Relaxed structures from a DFT study of the gas-phase oxidative addition RhCp + CH4 → RhH(CH3)Cp

They can include metastable forms and fragments. Learned potentials proposed many of the starting structures.

A free molecule (6 C, 9 H and 1 Rh atoms, singlet), relaxed in ωB97X-D3(BJ):
16
pbc="F F F"
Rh 0.222 -0.645 0.42
C 2.245 -0.641 0.373
H 2.658 0.367 0.204
H 2.751 -1.353 -0.293
H 2.478 -0.945 1.419
C -1.697 -0.433 -0.659
H -2.224 -1.293 -1.069
C -0.566 0.245 -1.269
H -0.168 0.048 -2.264
C -0.225 1.379 -0.427
H 0.555 2.111 -0.632
C -1.008 1.293 0.728
H -0.952 1.955 1.592
C -1.913 0.164 0.589
H -2.648 -0.149 1.331
H 0.49 -2.104 -0.044

The reactants' complex (6 C, 9 H and 1 Rh atoms, triplet), relaxed in ωB97X-D3(BJ):
16
pbc="F F F"
Rh -0.08 -0.408 0.503
C -0.333 -0.921 -1.673
H -1.136 -1.55 -2.057
C -0.345 0.506 -1.6
H -1.169 1.154 -1.896
C 0.916 0.934 -1.092
H 1.224 1.967 -0.932
C 1.714 -0.225 -0.848
H 2.744 -0.231 -0.492
C 0.942 -1.376 -1.208
H 1.286 -2.41 -1.188
C -1.147 0.499 2.494
H -1.526 1.509 2.695
H -1.737 0.108 1.626
H -1.304 -0.159 3.358
H -0.048 0.604 2.309
